Relaxed structures: amorphous As28Te42Se30

A learned potential made each cell by melting and quenching, and DFT then relaxed it at 0 K.

A cell of the glass, with its volume free (28 As, 30 Se and 42 Te atoms), relaxed in r2SCAN+rVV10:
100
Lattice="14.763 0 0 0 14.763 0 0 0 14.763" pbc="T T T"
As 9.77 9.934 0.145
Se 12.688 0.065 0.389
As 7.8 0.547 0.371
Te 1.648 6.97 0.364
Se 10.722 4.384 0.502
As 12.425 12.396 0.473
Te 7.376 3.07 0.988
Se 5.64 14.468 1.09
As 12.138 6.222 1.294
Te 8.704 7.915 1.481
Te 10.283 11.855 1.908
Se 5.448 5.868 2.064
As 12.876 2.743 2.229
Se 14.142 12.422 2.162
As 1.498 2.149 2.319
As 5.11 1.652 2.47
As 9.371 4.138 2.491
Se 13.677 5.019 2.726
Te 3.329 11.03 2.685
As 5.598 8.185 2.899
Te 14.211 8.853 3.078
Se 2.936 0.477 3.269
Te 10.557 7.039 3.295
Se 7.252 11.252 3.334
Se 3.3 8.647 3.601
Se 14.334 1.6 3.776
Te 10.81 2.332 3.795
Te 2.066 4.292 3.831
As 13.076 11.092 3.913
Se 6.755 0.795 4.124
Te 4.848 4.452 4.097
Te 5.033 12.438 4.304
Se 6.481 7.509 5.052
As 13.355 7.463 5.146
Se 9.573 9.585 5.187
Se 7.912 4.089 5.363
Se 0.219 11.421 5.362
As 7.769 11.073 5.67
Te 11.68 13.701 6.012
Se 0.778 7.122 6.127
As 5.801 9.563 6.063
As 6.821 2.033 6.195
Te 3.015 2.311 6.2
Te 2.795 13.289 6.232
Te 13.732 4.094 6.563
Se 8.89 0.856 6.74
As 14.165 13.274 6.758
Te 12.731 9.313 6.977
Te 10.417 6.223 7.13
As 7.88 5.532 7.379
As 10.18 8.853 7.414
Te 3.604 4.569 7.627
Te 4.449 0.168 7.71
Te 2.817 10.975 7.945
As 7.868 13.77 7.917
As 14.304 6.174 8.006
As 11.964 3.063 8.201
Te 10.222 12.467 8.295
Te 6.48 8.883 8.503
Te 13.427 0.923 8.758
Se 13.732 12.006 8.807
Se 7.976 3.787 8.983
Se 2.652 7.663 9.156
Te 5.301 11.291 9.311
Te 1.624 5.329 9.564
Se 7.665 0.479 9.849
Te 1.036 1.908 9.834
Te 1.121 12.498 10.067
Te 12.828 4.173 10.433
Te 8.554 11.099 10.498
Te 6.019 4.681 10.581
Te 12.558 8.122 10.681
Te 11.149 14.475 10.995
As 4.101 7.577 11.195
Se 10.493 4.96 11.319
Te 3.959 0.245 11.608
As 6.868 14.099 11.797
Te 8.362 8.018 11.898
Se 3.494 5.499 12.073
Se 2.497 9.2 12.137
Te 12.482 10.42 12.243
As 3.486 12.4 12.168
Te 14.328 13.471 12.335
Te 9.392 12.888 12.497
Te 0.536 1.892 12.572
As 11.5 6.675 12.682
Te 7.572 5.499 12.755
As 0.357 7.162 12.802
Se 7.289 1.418 12.937
As 6.396 9.694 12.859
Se 13.482 5.368 13.362
Te 11.051 1.1 13.461
As 2.824 1.076 13.926
Te 1.592 12.569 13.975
Se 4.744 11.842 14.076
Se 5.281 8.002 14.216
Te 14.12 9.142 14.204
As 3.152 9.159 14.47
Se 7.603 10.973 14.54
Se 3.677 3.027 14.73

A cell of the glass, with its volume free (28 As, 30 Se and 42 Te atoms), relaxed in r2SCAN+rVV10:
100
Lattice="14.7538 0 0 0 14.7538 0 0 0 14.7538" pbc="T T T"
Te 4.936 7.143 0.341
Se 2.936 3.378 0.37
Se 5.613 0.673 0.511
Te 0.21 6.213 0.628
Se 14.013 11.801 0.747
Te 12.149 6.444 0.825
As 8.903 11.726 0.757
Se 9.53 14.107 0.84
As 6.65 2.873 0.878
As 3.355 1.055 1.112
As 1.47 12.074 1.599
Se 14.665 3.238 1.707
Te 4.994 9.67 1.699
Se 10.661 10.605 1.778
Te 8.219 5.791 2.309
Te 1.67 9.408 2.278
As 5.312 5.655 2.617
As 12.717 12.8 2.628
Se 7.311 12.184 2.695
As 13.73 9.267 2.945
As 8.568 14.197 3.057
Te 13.017 2.029 3.186
Te 3.543 1.568 3.747
Te 8.084 8.269 3.735
Te 4.194 13.633 3.804
Te 14.407 14.51 3.798
As 6.809 1.753 3.877
Se 9.176 2.429 3.891
Te 2.625 5.946 3.859
Te 5.294 7.563 4.375
Se 13.457 11.214 4.368
As 8.474 4.606 4.672
Se 10.306 13.584 4.66
Te 13.957 7.432 4.841
Se 2.708 10.396 4.822
Se 6.16 3.877 4.889
As 10.143 11.194 5.059
Te 11.016 7.37 5.232
Te 7.424 10.872 5.421
As 2.248 12.676 5.355
Te 6.715 0.359 6.174
Te 2.875 4.385 6.165
As 0.077 9.55 6.674
Te 0.018 4.016 6.799
Se 12.551 0.457 7.143
Te 11.735 3.34 7.146
Te 3.912 13.098 7.345
Se 10.705 11.669 7.351
Se 8.199 1.929 7.522
Te 2.404 8.78 7.646
Te 10.946 6.094 7.68
Te 0.644 1.455 7.785
Te 7.614 9.449 7.853
Se 6.786 5.549 7.96
Te 14.749 12.005 8.209
As 10.255 9.528 8.332
Se 13.383 8.609 8.401
As 6.371 3.17 8.545
Se 2.982 2.227 8.682
Te 4.362 5.926 8.654
As 2.467 11.888 9.149
As 12.533 14.462 9.394
As 10.762 2.693 9.642
Se 10.129 14.127 9.679
Te 5.928 0.032 9.778
Se 14.044 5.072 9.895
As 1.425 8.424 10.061
As 14.266 10.095 10.08
Te 4.954 10.414 10.125
As 8.28 11.644 10.511
Se 10.349 10.377 10.624
Se 12.66 1.755 10.694
Se 7.311 3.767 10.678
Te 1.665 13.851 10.718
Te 7.571 7.769 10.809
Se 10.654 4.727 10.884
Te 1.622 5.417 10.966
Te 2.585 2.768 11.145
Te 4.496 6.776 11.491
As 3.246 9.089 11.65
Te 12.39 7.759 11.722
Te 4.12 14.46 11.842
As 12.796 5.179 11.945
As 6.848 10.069 11.906
Te 7.41 1.518 11.974
As 10.232 14.537 12.054
Se 8.451 12.924 12.572
Se 12.111 13.105 12.734
Te 8.519 6.43 13.037
Te 5.053 4.024 13.861
Se 0.245 0.4 13.983
As 14.17 2.662 14.075
Se 2.283 11.899 14.106
Se 8.512 2.775 14.198
As 12.044 8.628 14.19
Se 11.886 2.003 14.262
Te 0.777 8.679 14.327
Te 4.806 11.624 14.45
As 12.758 14.474 14.64
Te 9.378 8.505 14.661

A cell of the glass, with its volume free (28 As, 30 Se and 42 Te atoms), relaxed in r2SCAN+rVV10:
100
Lattice="14.7311 0 0 0 14.7311 0 0 0 14.7311" pbc="T T T"
Te 2.701 2.282 0.039
Se 5.242 2.487 0.008
As 1.395 12.415 0.035
As 7.393 5.726 0.357
Te 11.941 1.104 0.519
Te 9.233 9.463 0.473
Se 8.564 2.518 0.744
Te 4.498 13.682 0.8
Te 2.646 8.623 1.283
As 9.585 13.671 1.316
As 11.389 11.837 1.466
Te 5.432 4.663 1.777
Se 7.743 12.131 1.885
Se 13.851 4.394 2.009
Te 10.233 5.757 2.085
Te 12.889 8.878 2.163
Se 1.481 12.3 2.499
Se 13.108 13.164 2.473
As 9.882 3.122 2.659
As 3.729 11.485 2.925
As 5.602 0.064 2.962
Se 6.036 6.858 3.392
Se 0.22 1.305 3.478
Se 3.926 1.769 3.51
As 12.468 5.794 3.498
Se 9.933 14.579 3.506
As 0.756 3.724 3.589
Te 1.876 7.02 3.573
Se 6.347 9.797 4.141
Te 7.726 3.134 4.183
Te 9.858 8.264 4.162
Te 14.193 9.418 4.452
Se 4.67 13.157 4.484
As 11.833 13.287 4.487
As 2.206 0.517 4.664
As 4.165 6.847 4.916
Se 2.765 10.526 5.02
Se 11.86 4.03 5.056
Te 7.331 11.811 5.401
Te 13.046 0.467 5.794
Te 8.214 6.775 5.827
As 4.635 9.231 5.776
Te 9.914 10.616 5.795
As 9.243 1.864 5.92
Te 14.236 4.39 5.88
Te 12.591 7.972 6.256
Se 7.512 0.405 6.724
Te 1.895 2.056 6.853
Se 1.844 6.435 7.073
Te 5.566 3.735 7.164
Se 13.876 11.483 7.381
As 0.508 13.338 7.501
Se 11.19 14.309 7.462
Te 0.309 8.368 7.71
Se 9.497 3.333 7.851
Te 4.271 1.356 8.033
Te 9.92 6.908 8.031
Te 5.744 6.892 8.271
Te 3.059 12.694 8.53
Te 9.185 9.536 8.569
As 8.565 0.327 8.947
As 13.417 2.11 8.88
As 7.442 3.772 9.053
Te 5.854 9.6 9.173
Te 3.013 9.706 9.196
As 12.107 12.838 9.169
Se 7.644 12.861 9.414
Te 3.176 6.682 9.588
Se 0.446 3.267 9.772
Te 14.187 14.293 9.873
Se 6.979 1.687 10.205
Se 11.675 2.688 10.457
Te 0.319 6.865 10.991
Se 3.57 3.727 11.246
Te 8.46 8.706 11.327
Te 3.171 12.835 11.326
Te 10.817 14.111 11.297
Te 11.229 9.189 11.478
As 8.803 12.444 11.518
Se 4.279 0.301 11.872
Te 9.181 5.979 11.878
Se 14.566 10.658 11.969
As 13.205 3.554 12.093
Se 4.22 7.195 12.095
As 2.403 1.809 12.194
As 1.602 9.014 12.349
Te 7.033 4.517 12.746
As 3.648 5.167 13.185
Te 7.659 14.181 13.154
Te 13.939 1.239 13.349
Te 0.917 5.539 13.376
Se 11.403 4.329 13.567
As 10.173 2.219 13.683
Te 11.347 8.097 14.046
Se 3.013 10.829 14.019
Se 12.27 12.18 14.004
As 14.216 10.765 14.345
As 0.55 8.094 14.501
As 6.484 12.277 14.545
Te 6.735 8.226 14.554

A cell of the glass, with its volume free (28 As, 30 Se and 42 Te atoms), relaxed in r2SCAN+rVV10:
100
Lattice="14.6994 0 0 0 14.6994 0 0 0 14.6994" pbc="T T T"
Se 12.765 0.708 0.044
As 9.86 7.532 0.236
As 2.663 5.671 0.306
Se 11.015 5.424 0.499
Te 9.798 12.07 0.454
As 5.082 12.474 0.487
Se 7.891 10.323 0.56
Se 3.981 10.344 0.78
Te 0.632 12.239 0.932
Se 3.548 3.507 1.247
As 1.348 2.628 1.48
Te 6.709 5.315 1.511
Te 5.598 7.865 1.529
Te 13.328 10.674 1.929
Se 13.499 6.696 1.955
As 11.644 0.247 2.187
As 3.796 13.481 2.404
As 2.527 11.322 2.531
Te 7.228 0.266 2.605
Se 12.103 2.602 2.564
Te 10.419 8.368 2.702
As 0.444 8.267 2.755
As 8.277 10.035 2.943
Se 9.524 12.055 3.195
Te 8.636 5.012 3.406
Te 2.213 6.259 3.465
Se 1.671 1.462 3.635
As 3.898 8.248 3.589
Se 13.427 14.192 3.631
Te 5.813 12.746 3.973
Te 5.382 2.369 4.179
As 12.854 11.931 4.27
As 8.938 1.205 4.39
Se 11.702 4.997 4.803
As 12.514 2.707 4.943
Se 13.81 8.293 4.866
Te 0.495 3.296 4.96
As 7.644 3.225 5.092
Se 0.39 11.905 5.205
Se 3.864 11.108 5.325
Se 5.178 7.561 5.494
Te 4.297 4.545 5.75
Te 8.912 7.595 5.954
As 0.557 9.67 6.166
Te 9.959 10.247 6.385
Te 10.592 13.319 6.477
Te 8.232 0.035 6.613
As 5.425 9.803 6.6
Te 3.944 13.725 6.932
As 12.033 6.074 6.972
Te 0.845 1.553 7.603
Te 6.443 4.704 7.56
Te 1.167 5.808 7.827
Se 13.623 4.477 7.877
Se 13.543 9.672 7.894
Se 7.746 8.058 8.246
Te 6.79 12.051 8.312
Te 12.711 14.006 8.295
Te 4.901 1.282 8.382
Se 3.939 9.175 8.398
Te 11.147 2.508 8.464
Te 10.108 5.051 8.472
As 8.761 10.208 8.75
As 2.29 3.54 8.768
Te 2.209 12.413 8.755
As 0.403 8.887 9.59
Te 4.83 5.451 9.78
Te 12.15 11.814 9.913
Te 0.849 14.54 9.917
As 4.616 10.651 10.174
Se 13.579 7.263 10.609
As 4.58 14.55 10.592
Se 1.064 3.278 10.859
Te 7.002 13.425 10.9
Te 9.463 1.662 11.002
As 12.105 2.078 10.965
Se 6.672 9.545 11.033
Te 11.467 8.524 11.218
Te 0.575 10.839 11.342
As 1.495 5.433 11.819
Te 5.525 7.403 11.838
As 10.932 13.236 11.764
Se 4.419 1.847 11.946
Se 12.336 4.237 11.92
Te 2.946 9.271 11.876
Se 8.825 5.672 12.274
Te 6.832 3.946 12.359
Se 9.492 11.49 12.454
Se 3.736 5.134 12.767
Te 3.465 13.065 13.172
As 10.294 4.081 13.267
Te 8.593 0.332 13.378
Te 12.992 13.219 13.474
Te 11.816 9.151 13.909
Se 0.62 4.682 14.01
As 3.938 0.805 14.125
As 13.866 7.065 14.271
Se 1.561 0.878 14.51
Se 1.116 8.332 14.466
Te 7.42 2.534 14.65

A cell of the glass, with its volume free (28 As, 30 Se and 42 Te atoms), relaxed in r2SCAN+rVV10:
100
Lattice="14.7524 0 0 0 14.7524 0 0 0 14.7524" pbc="T T T"
Se 9.685 8.245 0.208
Se 0.381 9.231 0.694
Te 12.604 6.666 1.036
Te 5.136 3.252 1.069
As 3.112 6.938 1.13
As 13.969 11.271 1.203
As 5.758 13.128 1.289
Te 8.866 2.458 1.415
As 2.368 12.557 1.441
Se 7.127 6.076 1.497
Se 7.806 11.913 1.586
Te 2.628 0.402 1.926
Te 2.969 4.469 2.2
Se 12.017 10.436 2.36
Te 8.696 7.841 2.533
Se 4.291 11.698 2.631
As 7.096 3.958 2.715
Te 4.899 7.852 2.839
Te 13.496 2.808 2.871
Se 0.683 11.837 3.041
Se 6.249 0.001 3.061
Te 10.895 5.55 4.023
Te 9.932 1.255 4.098
Te 0.016 6.867 4.113
Se 3.046 9.203 4.075
As 4.054 14.584 4.073
Te 14.329 0.557 4.247
As 11.878 12.013 4.184
Se 9.657 11.037 4.403
As 3.613 2.158 4.957
As 12.474 3.701 5.11
Te 5.058 5.279 5.308
Te 11.752 7.852 5.384
As 2.226 7.444 5.478
Te 7.692 1.741 5.634
As 14.5 4.907 5.855
Se 6.727 10.542 5.901
Te 13.431 10.646 5.87
Te 7.4 6.71 6.065
Te 6.882 13.843 6.058
Te 1.327 1.545 6.167
Te 11.603 0.22 6.441
Te 2.614 12.259 6.425
As 9.034 10.902 6.705
Te 14.722 12.926 6.859
As 5.781 8.619 6.994
Se 4.539 1.933 7.214
Se 1.141 8.675 7.289
Te 9.783 8.388 7.352
As 5.14 4.201 7.72
Te 10.492 3.308 7.834
Te 13.073 5.924 7.843
As 9.824 0.63 8.348
Te 2.86 10.269 8.31
Te 2.764 5.279 8.507
Te 7.496 13.759 8.797
Te 13.494 3.404 9.018
As 6.881 8.916 9.215
Se 11.893 11.619 9.208
Te 8.942 5.051 9.273
As 12.288 9.237 9.569
Se 7.169 2.084 10.012
Te 1.45 3.213 10.075
Se 11.167 14.733 10.132
Se 5.957 7.008 10.314
As 3.509 7.197 10.316
Se 2.827 13.533 10.409
Se 14.547 9.465 10.513
Te 6.064 11.17 10.471
As 5.228 0.632 10.574
Te 0.137 6.899 10.622
Te 0.244 12.999 10.568
As 10.445 11.679 11.143
As 6.093 3.925 11.176
Se 10.682 9.253 11.389
Te 14.08 1.438 11.582
As 9.758 4.037 11.593
Se 4.417 2.428 12.074
Te 9.218 0.642 12.225
Te 4.059 10.219 12.236
Se 5.941 13.885 12.238
As 3.174 5.684 12.341
Se 11.094 5.967 12.279
As 3.22 12.711 12.646
Se 12.159 12.51 12.651
Se 7.755 4.512 12.892
As 13.794 3.715 13.016
Se 1.09 6.733 13.007
As 0.725 12.084 12.977
As 1.369 0.927 13.212
Te 7.584 8.918 13.643
Te 13.236 8.59 13.845
Te 8.174 11.582 13.843
Se 4.592 6.804 13.996
Te 10.832 14.104 14.109
Se 11.833 3.005 14.211
Te 7.267 0.816 14.343
Se 0.125 13.952 14.398
Se 0.835 2.879 14.478
As 10.784 5.196 14.544

A cell of the glass, with its volume free (28 As, 30 Se and 42 Te atoms), relaxed in r2SCAN+rVV10:
100
Lattice="14.6723 0 0 0 14.6723 0 0 0 14.6723" pbc="T T T"
As 1.216 4.83 0.291
As 3.061 7.835 0.533
Se 1.412 11.118 0.472
Te 12.601 5.92 0.579
Se 4.767 10.8 0.593
Se 3.539 5.467 0.667
Te 7.218 12.005 0.681
As 11.66 13.393 0.652
Se 8.228 5.907 0.819
As 5.437 8.515 0.907
Se 12.461 9.837 0.902
Te 9.274 14.45 0.907
Te 10.608 3.387 1.378
Te 8.954 10.056 1.627
Se 4.455 2.321 2.037
As 2.384 14.652 2.174
Te 0.586 12.64 2.254
As 5.862 0.423 2.498
Te 1.822 8.36 2.793
Te 11.756 1.689 3.205
Te 5.994 5.778 3.298
Se 0.613 1.15 3.366
Se 0.961 4.653 3.535
Se 12.064 7.957 3.464
As 9.63 0.119 3.711
Te 11.312 11.784 3.824
Se 4.118 13.908 3.769
As 4.753 9.927 3.957
Te 7.509 1.668 4.252
As 2.479 6.381 4.367
Te 9.71 4.812 4.469
Te 8.051 7.072 4.632
Te 6.967 11.303 4.604
As 1.88 2.732 4.739
Te 12.136 5.959 5.058
Te 5.249 3.888 5.257
As 11.991 9.629 5.263
Se 3.174 11.091 5.429
Te 0.25 11.89 5.382
Se 4.827 8.159 5.639
Te 12.584 13.562 5.558
Te 0.939 7.696 6.154
Se 9.941 9.055 6.398
Te 10.342 0.993 6.456
Se 0.309 3.212 6.521
As 6.278 14.151 6.483
Te 2.492 0.066 6.83
As 3.02 9.165 6.91
As 6.969 10.662 7.159
Te 4.031 5.329 7.45
Te 9.477 11.524 7.391
Te 4.851 1.463 7.614
Te 8.468 14.387 8.004
Se 5.648 12.424 8.126
Te 0.796 11.931 8.185
As 1.129 1.771 8.314
Se 13.759 0.503 8.37
Se 9.983 5.84 8.412
Te 13.386 9.957 8.395
Te 7.55 3.197 8.496
As 11.826 4.259 8.463
Te 6.371 5.68 8.905
As 11.041 7.89 9.127
Se 13.559 5.593 9.411
Te 2.119 6.725 9.627
Se 11.462 13.335 9.942
As 2.655 9.349 9.956
Se 5.059 9.322 9.958
Te 8.606 8.445 10.096
Se 11.257 2.722 10.281
As 13.387 14.625 10.712
Te 3.148 0.571 10.99
As 12.283 6.924 11.048
Te 7.368 2.198 11.123
Te 13.536 9.244 11.17
Se 8.084 12.896 11.224
Te 0.157 12.502 11.354
Se 3.911 3.941 11.521
As 1.834 2.758 11.684
As 10.165 13.896 11.888
As 3.173 6.2 11.981
Te 8.163 10.448 11.978
Te 8.918 4.324 12.064
Te 12.688 3.549 12.274
As 4.959 10.057 12.341
Se 2.56 9.549 12.37
Se 0.895 5.798 12.729
Te 2.382 13.483 12.99
Se 6.02 8.032 13.26
Se 11.26 12.152 13.254
As 11.062 2.028 13.728
As 6.973 4.617 13.82
Te 10.192 6.741 13.986
As 10.508 9.695 14.175
Se 12.871 0.52 14.306
As 4.761 1.84 14.294
Te 1.466 2.295 14.294
Te 13.974 8.205 14.279
Se 4.906 14.149 14.326
Se 7.189 2.249 14.41
